Relaxed structures: amorphous SiO2/HfO2 with an oxide layer of 75% La and 25% Ge

Each slab has the added oxide between SiO2 below and HfO2 above. Learned potentials melted, quenched and relaxed it. DFT then relaxed only its middle, for up to 12 steps.

A slab (Ge2Hf24La6O109Si24), relaxed in r2SCAN:
165
Lattice="10.5 0 0 0 10.5 0 0 0 29" pbc="T T F"
O 1.267 0.123 5.098
O 0.49 7.967 5.202
O 6.557 0.323 5.292
O 2.345 2.781 5.27
O 9.202 10.196 5.339
O 3.813 0.568 5.41
O 9.549 5.747 5.59
Si 2.338 1.19 5.727
O 5.148 8.707 5.699
Si 0.176 9.542 5.67
O 1.743 5.409 5.755
O 7.135 4.186 5.916
O 4.388 4.452 5.983
Si 0.481 6.482 5.988
O 7.004 6.656 6.011
Si 5.132 10.328 5.955
Si 2.765 4.144 6.125
Si 7.849 10.387 6.223
Si 8.097 5.47 6.291
Si 6.256 7.944 6.63
Si 5.749 4.013 6.806
O 7.51 8.94 6.894
O 1.971 1.234 7.311
O 0.181 9.492 7.284
O 5.652 2.505 7.36
O 7.8 0.941 7.485
O 5.297 0.058 7.581
O 0.517 6.892 7.562
O 2.685 3.723 7.695
O 8.501 5.274 7.867
O 5.387 7.601 7.961
Si 6.307 1.23 8.132
O 5.978 4.854 8.197
Si 2.272 2.344 8.441
Si 0.326 8.301 8.352
O 9.338 7.812 8.996
Si 8.854 6.251 9.174
O 3.41 1.817 9.427
O 1.026 2.805 9.516
O 7.736 3.299 9.461
Si 5.079 7.858 9.544
O 1.321 8.713 9.487
Si 6.773 4.545 9.565
O 6.395 0.957 9.685
O 4.421 6.437 9.932
O 3.86 8.9 9.882
O 7.461 5.986 9.995
O 9.947 5.54 10.145
O 3 4.324 10.463
La 8.523 1.532 10.567
O 6.249 8.348 10.554
Si 2.43 8.752 10.664
O 5.656 4.283 10.79
Si 4.286 5.166 10.847
Si 1.751 3.411 10.86
La 4.689 0.999 11.304
O 2.342 10.23 11.353
Si 9.858 5.015 11.671
O 2.175 7.619 11.74
O 0.876 4.399 11.842
O 2.167 2.202 11.857
O 10.389 0.665 11.955
O 8.845 3.803 11.982
O 6.887 1.85 12.071
Si 1.454 0.776 12.22
Si 6.542 8.599 12.184
O 4.058 5.633 12.388
O 8.036 9.121 12.436
O 9.764 6.261 12.752
O 5.469 9.667 12.759
O 6.24 7.103 12.923
Hf 7.212 3.397 13.235
Si 5.198 6.031 13.504
La 1.898 6.282 13.553
O 4.38 1.674 13.706
O 1.807 0.529 13.78
O 5.712 4.588 13.977
La 9.682 9.831 13.992
O 8.11 5.003 14.366
Si 9.27 6.086 14.38
Ge 2.868 1.767 14.558
O 2.008 3.261 14.645
O 4.192 6.588 14.659
O 1.068 8.275 14.726
O 7.291 2.32 14.792
O 0.123 5.354 14.921
O 8.864 7.475 15.116
La 5.726 0.178 15.204
O 10.14 1.383 15.324
O 8.053 10.064 15.616
O 4.582 8.823 15.922
Hf 0.441 3.508 15.979
O 3.308 1.145 16.156
Si 4.262 7.301 16.18
La 6.888 4.269 16.343
Ge 1.318 8.111 16.427
O 9.048 3.382 16.637
Hf 8.764 1.24 16.74
O 2.709 7.093 16.696
O 1.417 4.734 17.145
O 5.224 6.388 17.098
Hf 8.41 8.266 17.102
O 6.744 1.717 17.225
O 0.04 7.505 17.444
O 1.565 9.537 17.456
O 0.962 2.152 17.595
O 7.869 6.235 17.635
O 6.696 9.066 17.648
O 9.433 9.993 17.778
Hf 2.459 0.685 17.926
O 5.419 3.789 18.241
O 4.046 10.379 18.749
Hf 1.504 5.675 18.823
O 8.735 2.059 18.877
Hf 6.733 2.385 19.09
O 9.933 4.705 19.078
Hf 5.279 5.661 19.066
O 3.429 5.866 19.14
Hf 0.133 9.116 19.248
Hf 0.088 2.678 19.331
Hf 5.665 9.383 19.262
O 8.988 7.936 19.377
Hf 8.531 5.967 19.475
O 1.126 0.601 19.674
O 6.606 0.524 19.844
O 7.121 4.387 19.84
O 6.298 7.418 19.786
O 1.332 7.606 19.773
O 1.622 3.936 19.864
O 0.083 2.355 21.448
O 5.327 5.855 21.439
O 5.33 9.35 21.447
O 5.33 2.361 21.453
O 0.075 5.859 21.452
O 0.076 9.349 21.454
O 2.607 2.353 21.647
O 7.856 2.357 21.642
O 2.601 5.854 21.64
O 2.604 9.353 21.642
O 7.854 5.857 21.651
O 7.855 9.358 21.655
Hf 1.492 0.603 21.933
Hf 6.743 0.607 21.937
Hf 1.491 4.104 21.931
Hf 6.74 4.107 21.932
Hf 1.486 7.604 21.936
Hf 6.742 7.606 21.932
Hf 4.076 2.354 23.036
Hf 9.327 2.357 23.031
Hf 4.077 5.854 23.023
Hf 9.325 5.856 23.039
Hf 4.076 9.351 23.029
Hf 9.328 9.355 23.041
O 0.12 0.606 23.404
O 5.369 0.604 23.405
O 0.12 4.107 23.404
O 5.37 4.111 23.404
O 0.119 7.606 23.414
O 5.369 7.601 23.4
O 2.929 0.602 23.46
O 8.181 0.613 23.465
O 2.929 4.105 23.457
O 8.178 4.104 23.461
O 2.929 7.604 23.456
O 8.177 7.607 23.466

A slab (Ge2Hf24La6O109Si24), relaxed in r2SCAN:
165
Lattice="10.5 0 0 0 10.5 0 0 0 30" pbc="T T F"
O 7.506 3.908 5.365
O 10.264 2.8 5.643
O 5.923 6.235 5.555
Si 6.281 4.722 6.126
Si 8.931 3.667 6.151
O 4.933 3.802 6.198
O 3.517 6.931 6.184
O 5.306 8.948 6.197
O 1.143 0.468 6.273
O 2.437 2.69 6.279
Si 5.055 7.336 6.42
O 4.754 1.205 6.49
O 9.44 5.187 6.461
Si 0.943 2.064 6.558
O 1.452 8.335 6.679
Si 3.985 2.627 6.827
O 1.377 5.684 7.004
Si 2.263 7.018 7.187
Si 4.836 10.209 7.155
Si 1.723 9.815 7.258
O 8.547 2.899 7.534
O 6.855 5.044 7.616
O 3.308 9.922 7.583
Si 10.419 5.594 7.682
O 5.298 7.05 8.008
O 0.447 2.175 8.128
O 3.798 2.827 8.432
O 10.167 6.987 8.459
O 5.816 10.239 8.461
Si 6.586 6.3 8.6
Si 9.658 3 8.713
O 7.691 7.498 8.665
O 1.031 9.946 8.679
O 2.628 7.058 8.767
O 10.247 4.505 8.865
Si 9.09 7.507 9.549
Si 3.735 2.53 10.038
O 9.593 8.956 10.042
Si 5.208 10.201 9.978
O 9.136 2.446 10.097
O 6.135 5.743 10.051
Si 3.046 7.78 10.143
O 4.078 9.032 10.113
Si 0.618 9.496 10.166
O 4.61 1.179 10.338
O 2.255 2.306 10.672
O 4.325 3.89 10.752
O 9.019 6.573 10.847
O 1.654 8.359 10.763
O 6.424 9.78 10.95
Si 4.866 5.399 10.991
O 3.705 6.542 10.973
O 0.657 0.246 11.153
Si 9.105 2.773 11.681
Si 1.373 1.531 11.84
O 8.823 4.307 12.007
O 7.878 1.879 12.204
O 0.076 2.449 12.33
Si 9.133 5.867 12.319
O 5.397 5.468 12.526
Si 6.651 9.497 12.522
O 8.221 9.43 12.913
O 5.887 8.118 12.961
O 2.236 1.173 13.121
O 10.465 6.091 13.168
O 7.845 6.382 13.173
O 5.955 0.215 13.372
Si 6.277 6.571 13.391
Ge 6.946 1.661 13.675
O 6.155 3.041 14.208
Ge 8.813 9.886 14.526
O 10.459 10.387 14.531
La 4.275 4.153 14.649
O 8.232 1.106 14.751
O 5.75 6.33 14.876
La 2.192 10.129 14.903
La 0.908 5.916 15.273
O 3.857 1.577 15.495
La 10.253 2.244 15.556
O 1.786 3.563 15.679
O 8.2 8.807 15.705
O 9.391 4.407 16.028
O 3.2 6.028 15.95
O 1.135 8.233 16.012
O 6.339 0.375 16.347
Si 4.775 0.616 16.423
La 6.076 8.15 16.356
O 4.062 9.639 16.405
O 1.396 1.069 16.827
O 4.354 3.87 16.85
Hf 2.782 2.572 17.212
Si 8.965 5.35 17.237
O 7.569 6.183 17.179
O 10.161 6.417 17.366
O 9.45 1.589 17.752
Hf 3.72 5.562 17.798
O 4.456 1.299 17.906
Hf 0.58 8.135 17.869
O 5.245 6.869 18.216
La 7.438 0.74 18.399
O 2.179 6.89 18.385
O 2.34 4.129 18.525
O 9.477 9.471 18.612
O 8.702 4.666 18.726
O 1.742 9.604 18.73
O 5.599 9.596 18.786
Hf 0.421 0.793 18.911
Hf 6.84 5.919 19.046
O 5.446 4.482 19.126
Hf 3.587 10.357 19.131
O 2.314 1.621 19.211
O 0.143 2.541 20.035
O 7.448 2.458 20.096
O 7.364 7.644 20.062
O 0.249 7.686 20.134
O 3.779 8.384 20.302
Hf 2.058 3.533 20.423
Hf 2.246 7.188 20.36
Hf 9.149 3.736 20.485
Hf 9.215 8.87 20.546
Hf 5.771 8.854 20.585
Hf 5.752 3.38 20.723
O 3.271 5.53 20.712
O 7.385 10.142 20.831
O -0.001 10.458 20.799
O 4.245 0.235 20.88
O 3.873 3.003 20.911
O 0.348 4.923 20.881
O 7.3 4.968 20.906
O 2.064 6.949 22.44
O 9.068 6.95 22.444
O 5.562 6.953 22.44
O 2.066 1.702 22.456
O 5.566 1.706 22.456
O 9.067 1.701 22.457
O 2.065 4.42 22.641
O 5.567 4.424 22.643
O 9.069 4.42 22.639
O 2.065 9.675 22.648
O 9.065 9.674 22.647
O 5.567 9.678 22.651
Hf 0.316 0.288 22.939
Hf 3.816 0.288 22.938
Hf 7.317 0.29 22.941
Hf 0.318 5.536 22.922
Hf 3.815 5.536 22.922
Hf 7.319 5.536 22.92
Hf 2.066 2.952 24.039
Hf 5.567 2.954 24.038
Hf 9.068 2.954 24.038
Hf 2.065 8.195 24.029
Hf 5.565 8.196 24.029
Hf 9.065 8.198 24.031
O 0.319 1.655 24.415
O 3.817 1.654 24.414
O 7.317 1.657 24.415
O 0.319 6.9 24.399
O 3.814 6.899 24.397
O 7.314 6.901 24.393
O 0.316 4.098 24.457
O 3.815 4.097 24.455
O 7.319 4.099 24.453
O 0.314 9.342 24.461
O 3.814 9.34 24.459
O 7.316 9.342 24.462

A slab (Ge2Hf24La6O109Si24), relaxed in r2SCAN:
165
Lattice="10.5 0 0 0 10.5 0 0 0 30" pbc="T T F"
O 0.204 5.249 5.471
O 2.096 7.242 5.604
O 9.776 2.42 5.726
O 10 7.893 5.826
O 7.37 8.236 5.809
O 7.091 1.838 5.871
O 4.869 7.239 5.94
O 8.949 10.359 5.935
Si 0.604 6.722 6.091
Si 10.411 3.842 6.308
Si 8.625 1.405 6.357
Si 3.409 7.758 6.449
Si 8.78 8.806 6.408
O 4.255 3.054 6.476
O 3.461 9.398 6.473
Si 6.324 7.329 6.662
Si 5.748 2.313 6.759
O 1.421 3.504 6.891
O 7.015 5.874 6.851
O 9.135 4.276 7.22
O 5.224 0.851 7.28
Si 2.862 2.906 7.397
Si 3.783 0.12 7.504
O 2.651 1.291 7.467
O 6.499 3.457 7.631
Si 7.624 4.631 7.675
O 0.657 6.54 7.709
O 3.221 7.095 7.927
O 8.755 1.414 8
O 6.136 8.044 8.125
O 8.639 8.682 8.056
Si 1.826 6.92 8.75
O 3.176 3.6 8.856
Si 7.291 8.768 9.015
O 3.758 9.966 8.965
O 7.843 4.937 9.238
O 7.026 10.352 9.263
Si 8.104 1.072 9.437
O 1.759 8.288 9.646
O 1.794 5.582 9.748
O 7.416 2.4 10.079
Si 2.654 4.265 10.239
Si 2.93 9.325 10.165
O 9.311 0.647 10.393
Si 7.589 3.956 10.528
O 7.024 8.079 10.453
O 2.287 0.126 10.886
O 4.099 8.501 10.926
O 2.103 2.932 11.082
O 3.793 4.976 11.138
O 6.227 4.338 11.297
Si 5.65 8.339 11.419
O 8.746 4.119 11.658
Si 2.004 1.441 11.805
Si 9.696 0.212 11.905
Si 5.132 5.302 11.956
O 9.963 9.144 11.964
O 5.607 6.833 12.055
O 0.471 1.215 12.335
O 6.074 9.58 12.298
O 8.631 0.644 13.055
O 2.985 1.299 13.096
Si 8.6 4.222 13.298
La 8.747 7.828 13.311
O 4.894 4.898 13.533
La 6.348 0.857 13.757
O 10.156 4.106 13.842
O 7.86 5.585 13.788
O 2.249 5.056 13.869
O 7.578 3.162 13.991
O 0.168 6.697 14.393
Si 0.738 5.196 14.521
Si 3.664 5.534 14.519
Si 2.822 0.506 14.589
O 3.772 7.136 14.579
O 6.745 9.016 14.737
O 1.523 10.044 14.696
O 4.231 10.207 14.767
La 10.262 1.131 14.942
O 9.399 9.19 15.083
Hf 6.461 4.566 15.324
O 2.456 1.716 15.613
Hf 4.933 8.37 15.689
O 5.712 2.659 15.817
O 7.713 0.762 15.876
O 4.181 4.845 15.892
O 0.988 4.671 16.035
O 6.267 6.682 15.953
Ge 7.896 9.515 15.985
La 0.706 8.244 16.5
O 7.871 4.691 16.687
O 9.646 2.538 16.943
O 9.664 6.441 17.134
O 3.416 8.325 17.15
O 5.609 9.836 17.119
O 10.32 10.469 17.163
La 3.188 3.132 17.294
Hf 6.239 1.534 17.385
O 8.002 8.572 17.393
Hf 10.014 4.513 17.488
Hf 7.644 6.623 17.549
Ge 9.487 1.191 18.035
O 4.458 1.312 18.26
O 7.833 0.705 18.531
O 6.435 3.15 18.511
O 1.347 3.978 18.522
Hf 4.032 9.757 18.456
O 5.955 6.532 18.655
O 1.01 7.409 18.786
O 2.189 10.456 18.829
O 9.462 4.404 19.416
La 3.137 6.508 19.419
O 4.09 4.365 19.623
O 9.96 1.566 19.706
O 8.417 7.163 19.675
O 4.563 8.41 19.833
O 9.723 9.565 20.227
Hf 5.841 3.743 20.271
Hf 6.468 7.357 20.341
Hf 1.029 0.206 20.356
Hf 0.559 3.798 20.361
Hf 10.369 7.587 20.358
Hf 8.099 0.338 20.532
O 6.958 1.988 20.941
O 1.606 2.077 20.948
O 1.299 5.632 20.875
O 7.02 9.258 20.905
O 6.655 5.433 20.963
O 1.52 8.853 20.993
O 0.235 0.289 22.568
O 5.483 0.288 22.569
O 0.234 3.788 22.566
O 5.483 3.789 22.571
O 0.233 7.294 22.567
O 5.484 7.287 22.567
O 2.763 0.293 22.762
O 8.013 0.286 22.768
O 2.762 3.791 22.764
O 8.01 3.785 22.764
O 2.761 7.294 22.76
O 8.011 7.289 22.766
Hf 1.648 5.543 23.048
Hf 1.645 9.043 23.049
Hf 1.648 2.042 23.051
Hf 6.897 2.035 23.054
Hf 6.898 5.537 23.053
Hf 6.897 9.038 23.054
Hf 4.231 0.289 24.154
Hf 9.485 0.287 24.156
Hf 4.234 3.79 24.156
Hf 9.485 3.787 24.151
Hf 4.231 7.291 24.151
Hf 9.484 7.29 24.154
O 0.279 2.041 24.524
O 5.528 2.038 24.528
O 0.28 5.542 24.521
O 5.53 5.542 24.527
O 0.275 9.043 24.523
O 5.522 9.038 24.521
O 3.086 2.042 24.58
O 8.338 2.038 24.581
O 3.088 5.543 24.575
O 8.34 5.537 24.576
O 3.081 9.042 24.579
O 8.333 9.039 24.587

A slab (Ge2Hf24La6O109Si24), relaxed in r2SCAN:
165
Lattice="10.5 0 0 0 10.5 0 0 0 29" pbc="T T F"
O 7.592 0.254 5.07
O 5.003 0.852 5.06
O 8.409 8.034 5.075
O 2.281 0.068 5.346
O 10.147 10.115 5.296
O 7.334 5.437 5.447
O 4.732 4.597 5.51
O 6.743 2.852 5.615
Si 8.635 9.6 5.597
Si 6.46 1.243 5.73
O 3.147 2.494 5.813
O 2.041 4.934 5.783
Si 3.574 0.929 5.858
O 9.927 5.965 5.88
Si 8.407 6.592 5.905
Si 6.264 4.363 6.065
Si 3.355 4.049 6.198
Si 0.918 10.482 6.244
Si 0.693 5.272 6.651
O 0.814 1.424 6.967
O 8.428 9.501 7.207
O 3.861 0.274 7.334
O 6.341 0.931 7.323
O 0.218 3.897 7.316
O 7.872 6.981 7.398
O 0.94 9.397 7.448
O 5.873 8.886 7.514
O 6.105 4.55 7.697
O 3.555 4.084 7.824
O 1.153 6.205 7.879
Si 7.405 8.448 7.902
Si 5.293 10.36 7.975
Si 0.314 2.493 8.057
O 9.287 2.164 8.45
Si 4.897 4.13 8.737
Si 0.684 9.42 9.036
O 9.861 10.288 9.284
O 1.196 2.545 9.397
O 5.41 2.784 9.45
O 5.088 0.166 9.531
Si 0.865 6.448 9.465
O 7.561 8.469 9.522
O 0.341 7.957 9.594
Si 9.029 1.114 9.672
O 7.456 0.967 9.785
O 1.98 10.005 9.831
O 4.716 5.242 9.919
O 10.252 5.494 10.142
Si 5.945 1.387 10.175
O 2.27 6.345 10.293
Si 1.58 2.866 10.941
O 2.872 3.832 10.9
Si 3.383 5.374 10.927
Si 7.476 8.579 11.135
O 9.622 1.317 11.197
O 8.235 4.042 11.227
Si 2.157 10.385 11.403
Si 9.669 4.678 11.454
O 6.099 9.334 11.513
O 2.129 1.495 11.596
O 5.797 1.725 11.699
O 0.42 3.645 11.781
O 7.472 7.097 11.805
O 8.694 9.421 11.827
La 6.015 3.969 11.964
O 3.489 9.716 12.035
O 0.798 9.829 12.13
Si 9.815 0.035 12.195
O 3.987 5.669 12.365
Si 4.972 9.459 12.666
O 9.501 5.726 12.769
Si 7.998 6.411 13.198
O 5.183 8.188 13.617
O 5.361 0.133 13.75
O 9.771 0.529 13.725
O 6.945 5.284 13.72
O 5.066 2.99 14.073
O 8.366 7.441 14.378
O 2.755 0.937 14.529
Ge 4.393 1.441 14.53
La 4.214 6.448 14.683
O 9.203 3.413 14.912
O 2.039 7.45 14.927
Ge 9.338 1.689 15.005
La 0.053 6.465 15.112
O 7.718 1.151 15.427
La 6.796 9.448 15.464
La 1.562 9.82 15.631
La 6.837 3.424 15.664
O 5.052 1.158 16.145
O 10.44 1.088 16.221
O 10.203 8.336 16.207
O 5.17 4.958 16.329
O 5.253 7.934 16.307
O 0.764 6.209 17.8
O 5.994 2.887 17.946
O 3.381 9.908 17.859
O 5.998 9.953 17.924
O 3.45 2.88 18.002
O 8.682 2.992 17.977
O 8.732 6.353 17.977
O 0.76 9.934 17.992
O 8.709 9.886 18.007
O 0.693 2.98 18.059
O 3.66 6.429 18.084
Hf 4.669 8.301 18.142
Hf 4.795 1.176 18.177
Hf 4.656 4.537 18.172
Hf 10.024 8.182 18.19
Hf 10.07 1.184 18.26
Hf 10.08 4.631 18.463
O 6.269 4.87 19.387
O 6.261 7.956 19.368
Hf 2.119 2.891 19.539
Hf 7.363 2.899 19.495
Hf 2.162 6.394 19.487
Hf 2.13 9.907 19.529
Hf 7.371 9.914 19.483
Hf 7.528 6.428 19.589
O 1.001 8.084 19.622
O 6.235 1.163 19.712
O 0.976 1.155 19.766
O 3.511 1.111 19.923
O 8.736 1.182 19.928
O 0.977 4.701 19.886
O 3.483 4.629 19.972
O 8.758 4.641 20.031
O 3.498 8.226 19.969
O 8.759 8.172 19.982
O 2.357 2.909 21.637
O 7.606 2.912 21.648
O 2.354 6.413 21.642
O 2.353 9.904 21.637
O 7.602 6.415 21.654
O 7.6 9.908 21.65
O 4.886 2.908 21.838
O 10.133 2.91 21.843
O 4.885 6.408 21.835
O 10.131 6.41 21.842
O 4.882 9.906 21.844
O 10.129 9.905 21.846
Hf 3.772 1.157 22.121
Hf 9.021 1.158 22.132
Hf 3.771 4.657 22.12
Hf 9.018 4.659 22.135
Hf 3.768 8.156 22.123
Hf 9.015 8.158 22.137
Hf 1.111 2.906 23.226
Hf 6.356 2.907 23.232
Hf 1.105 6.407 23.228
Hf 6.35 6.407 23.235
Hf 1.109 9.904 23.227
Hf 6.354 9.906 23.235
O 2.404 1.154 23.591
O 7.651 1.159 23.603
O 2.404 4.653 23.595
O 7.65 4.655 23.609
O 2.404 8.159 23.601
O 7.65 8.162 23.615
O 5.209 1.159 23.654
O 10.464 1.158 23.655
O 5.207 4.66 23.652
O 10.463 4.66 23.657
O 5.207 8.154 23.654
O 10.462 8.155 23.659

A slab (Ge2Hf24La6O109Si24), relaxed in r2SCAN:
165
Lattice="10.5 0 0 0 10.5 0 0 0 30" pbc="T T F"
O 1.678 7.81 5.43
O 2.26 10.498 5.663
O 1.025 2.388 5.872
O 1.518 5.007 5.928
O 9.948 6.637 5.895
O 4.038 8.484 6.082
O 7.526 5.428 6.201
Si 1.042 6.544 6.211
Si 2.509 8.99 6.188
Si 2.102 1.363 6.538
O 3.497 2.172 6.528
O 5.747 3.474 6.603
Si 0.705 3.779 6.647
O 9.637 4.157 6.621
O 5.216 6.1 6.562
O 5.687 0.768 6.688
Si 9.001 5.64 6.749
Si 6.244 4.941 7.048
Si 4.978 2.168 7.142
Si 4.938 7.596 7.09
O 6.199 8.6 7.362
O 2.074 9.091 7.74
O 1.365 6.654 7.81
Si 6.011 10.142 7.829
O 1.629 1.094 8.086
O 0.963 3.523 8.249
O 8.922 6.267 8.241
O 7.383 0.137 8.497
O 9.574 1.588 8.546
O 4.189 7.248 8.459
O 6.573 4.87 8.655
Si 1.471 7.997 8.736
O 4.911 2.234 8.785
Si 0.591 2.062 8.89
O 4.709 10.22 8.855
O 10.448 8.305 9.163
Si 8.236 1.189 9.365
Si 9.389 7.092 9.587
Si 4.605 0.993 9.832
O 7.614 2.706 9.761
Si 6.783 4.069 10.046
Si 3.892 7.035 9.976
O 2.459 7.837 10.07
O 7.993 7.646 10.264
O 3.595 5.505 10.365
O 0.654 2.151 10.474
O 10.219 6.171 10.641
O 3.226 1.065 10.666
O 8.56 0.469 10.762
O 5.432 3.621 10.824
O 5.268 7.388 10.824
O 5.718 0.688 10.968
O 7.242 5.307 11.057
Si 6.875 6.944 11.233
Si 4.189 4.45 11.419
O 3.043 3.41 11.725
Si 0.437 2.52 12.033
Si 3.068 1.849 12.099
Ge 0.419 5.841 12.24
O 0.516 4.088 12.284
Si 8.621 0.667 12.37
Si 5.638 0.584 12.597
O 9.539 1.986 12.629
O 1.619 1.63 12.753
O 4.642 5.191 12.785
O 1.797 6.72 12.836
O 6.902 7.292 12.789
O 7.135 1.081 13.016
O 4.348 1.506 13.029
O 9.049 9.807 13.077
O 5.416 9.659 13.311
O 9.746 6.103 13.509
La 4.005 7.687 13.456
La 7.623 5.536 14.266
Si 4.537 4.794 14.425
La 7.587 9.384 14.726
O 5.747 3.784 14.798
O 3.067 4.357 14.779
O 5.034 6.251 14.989
O 2.697 8.45 15.137
La 0.462 7.296 15.239
O 8.737 0.788 15.48
O 1.616 1.103 15.54
O 8.297 7.39 15.626
Ge 10.362 0.706 16.001
O 0.307 9.496 16.161
O 7.719 4.671 16.414
Hf 2.481 9.951 16.386
La 2.053 3.454 16.585
O 1.035 5.751 16.729
Hf 6.097 3.619 16.88
O 4.294 2.748 17.023
O 4.247 10.498 16.996
O 0.033 1.852 17.365
La 7.948 6.487 17.921
O 5.736 4.977 18.339
O 9.966 7.569 18.367
O 5.779 7.668 18.417
O 1.923 9.918 18.373
Hf 4.611 1.241 18.518
O 6.36 2.493 18.519
O 2.674 7.432 18.496
O 6.62 0.022 18.64
O 9.773 4.881 18.6
O 2.548 1.933 18.729
O 2.684 4.783 18.652
Hf 0.91 6.16 18.765
O 9.37 10.272 18.771
Hf 0.73 0.965 19.043
Hf 4.297 6.406 18.995
Si 8.029 0.584 19.304
O 8.597 2.063 19.625
Hf 6.07 8.885 20.027
Hf 5.993 3.804 20.12
O 7.859 7.82 20.079
Hf 9.688 8.653 20.1
Hf 2.561 8.846 20.068
Hf 2.595 3.47 20.179
Hf 9.604 3.756 20.175
O 4.317 10.248 20.17
O 0.751 2.482 20.338
O 4.444 2.517 20.273
O 0.936 7.62 20.392
O 4.325 7.726 20.501
O 7.789 4.718 20.569
O 0.899 4.957 20.601
O 4.418 5.053 20.607
O 0.837 10.171 20.642
O 7.794 10.288 20.71
O 2.596 3.81 22.269
O 6.099 3.81 22.271
O 9.599 3.812 22.273
O 2.598 9.06 22.258
O 6.096 9.063 22.259
O 9.599 9.066 22.257
O 2.597 1.087 22.453
O 6.098 1.087 22.456
O 9.598 1.091 22.454
O 2.598 6.334 22.464
O 6.099 6.335 22.462
O 9.598 6.337 22.453
Hf 0.847 10.472 22.74
Hf 4.346 10.47 22.739
Hf 7.848 10.473 22.739
Hf 0.847 5.22 22.753
Hf 4.348 5.22 22.754
Hf 7.849 5.219 22.755
Hf 2.598 2.553 23.849
Hf 2.598 7.809 23.845
Hf 6.099 7.809 23.845
Hf 9.599 7.807 23.84
Hf 6.098 2.552 23.851
Hf 9.598 2.553 23.852
O 0.849 3.846 24.225
O 4.346 3.846 24.224
O 7.847 3.845 24.227
O 0.847 9.098 24.211
O 4.346 9.1 24.212
O 7.844 9.099 24.208
O 0.848 1.403 24.271
O 4.346 1.404 24.269
O 7.848 1.404 24.273
O 0.843 6.659 24.275
O 4.348 6.659 24.278
O 7.852 6.66 24.275

A slab (Ge2Hf24La6O109Si24), relaxed in r2SCAN:
165
Lattice="10.5 0 0 0 10.5 0 0 0 30" pbc="T T F"
O 0.426 2.668 5.432
O 5.72 2.302 5.497
O 3.056 2.138 5.554
O 8.345 2.953 5.585
O 6.562 4.777 6.063
Si 6.883 3.196 6.192
Si 4.426 1.811 6.345
Si 9.728 3.36 6.293
Si 1.737 2.535 6.388
O 10.031 4.957 6.418
O 4.343 6.039 6.387
O 3.531 8.483 6.465
O 1.696 6.511 6.566
O 4.562 0.267 6.722
Si 3.181 6.99 6.967
Si 5.746 5.693 7.112
O 1.871 3.975 7.156
Si 0.891 5.282 7.258
O 1.403 1.349 7.464
O 6.633 6.939 7.6
Si 4.098 9.515 7.588
O 4.299 2.592 7.768
O 6.863 2.815 7.787
O 9.836 2.84 7.847
O 9.449 0.381 8.322
Si 0.095 1.511 8.42
O 5.412 4.876 8.473
O 5.341 8.984 8.477
Si 5.512 3.273 8.587
O 3.284 7.019 8.602
O 7.892 8.933 8.649
O 2.936 9.624 8.74
O 0.522 5.616 8.796
Si 6.588 8.017 8.804
Si 8.721 9.993 9.499
O 8.458 5.785 9.635
Si 2.936 8.249 9.642
O 0.559 1.756 9.962
Si 9.995 5.461 10.013
O 5.316 2.754 10.088
O 1.42 8.251 10.12
O 6.555 7.406 10.298
O 7.83 0.494 10.434
O 9.541 9.069 10.572
O 9.921 4.006 10.728
Si 7.346 6.076 10.811
O 3.898 8.108 10.913
O 6.317 4.901 11.036
O 10.469 6.51 11.19
Si 0.244 8.146 11.173
Si 0.122 2.593 11.281
Si 5.739 3.467 11.486
Si 7.914 1.286 11.857
O 7.045 2.624 11.971
O 9.444 1.769 12.068
O 8.112 6.348 12.195
O 1.078 3.161 12.41
Si 4.315 8.249 12.479
O 5.274 9.594 12.549
O 4.641 3.669 12.606
O 0.491 8.647 12.664
O 2.012 0.373 13.029
O 7.389 0.319 13.066
O 5.281 7.093 13.066
La 9.796 4.852 13.349
La 7.429 8.204 13.413
O 3.002 8.411 13.385
Si 1.693 9.409 13.574
Si 5.816 0.135 13.72
La 2.837 2.327 13.914
O 4.957 1.391 13.971
O 2.851 5.005 14.401
La 5.155 5.019 14.578
O 7.885 4.912 14.655
O 0.495 6.082 14.717
O 6.144 9.677 14.993
O 1.257 9.36 15.102
O 8.742 7.69 15.152
Si 1.657 5.203 15.447
O 0.914 3.682 15.621
Ge 8.041 6.194 15.846
O 6.368 6.819 15.795
O 4.019 3.218 15.879
La 0.31 7.994 16.575
O 2.01 5.944 16.838
La 5.738 8.656 17.011
O 1.998 1.592 17.095
O 9.656 1.723 17.11
Ge 0.609 2.662 17.084
O 9.197 5.836 17.064
O 5.626 4.664 17.205
Si 4.481 3.522 17.353
O 4.613 2.176 18.299
O 1.703 9.087 18.346
O 9.686 9.168 18.369
O 0.626 3.792 18.495
O 3.596 4.321 18.531
O 4.087 7.016 18.54
O 7.11 9.832 18.532
O 7.325 7.149 18.552
O 4.272 9.934 18.618
Hf 2.349 0.422 18.713
Hf 9.108 0.6 18.773
O 7.399 1.825 18.756
Hf 2.274 5.897 18.945
O 0.443 6.748 18.859
O 7.492 4.635 18.983
Hf 5.804 5.852 19.015
Hf 9.094 5.899 19.124
Hf 5.787 0.772 19.258
O 0.516 0.992 19.306
Hf 0.454 8.578 20.033
O 2.517 1.973 20.211
Hf 3.92 8.474 20.233
Hf 7.5 8.553 20.215
Hf 0.574 2.873 20.334
Hf 7.576 3.178 20.303
Hf 3.978 3.269 20.319
O 9.215 2.061 20.415
O 2.294 7.308 20.42
O 5.721 7.435 20.439
O 9.126 7.364 20.489
O 2.22 4.573 20.64
O 5.536 4.727 20.646
O 5.713 2.168 20.695
O 9.402 4.558 20.659
O 2.288 9.856 20.674
O 9.121 9.923 20.671
O 5.763 9.928 20.76
O 0.478 8.747 22.346
O 3.98 8.748 22.346
O 7.484 8.743 22.348
O 0.479 3.496 22.356
O 3.981 3.496 22.353
O 7.488 3.494 22.357
O 0.478 0.774 22.54
O 3.982 0.774 22.542
O 7.482 0.771 22.538
O 0.477 6.021 22.548
O 3.978 6.02 22.549
O 7.481 6.02 22.549
Hf 2.226 4.907 22.839
Hf 5.729 4.908 22.84
Hf 9.229 4.903 22.843
Hf 2.228 10.16 22.826
Hf 5.731 10.157 22.83
Hf 9.23 10.154 22.826
Hf 0.478 2.239 23.936
Hf 3.981 2.243 23.935
Hf 7.482 2.236 23.935
Hf 0.477 7.495 23.932
Hf 3.977 7.496 23.933
Hf 7.48 7.493 23.935
O 2.231 3.534 24.31
O 5.729 3.534 24.31
O 9.23 3.531 24.318
O 2.226 8.787 24.299
O 5.725 8.789 24.305
O 9.229 8.786 24.304
O 2.229 1.093 24.355
O 5.734 1.092 24.358
O 9.228 1.087 24.356
O 2.226 6.346 24.363
O 5.729 6.348 24.362
O 9.227 6.344 24.366
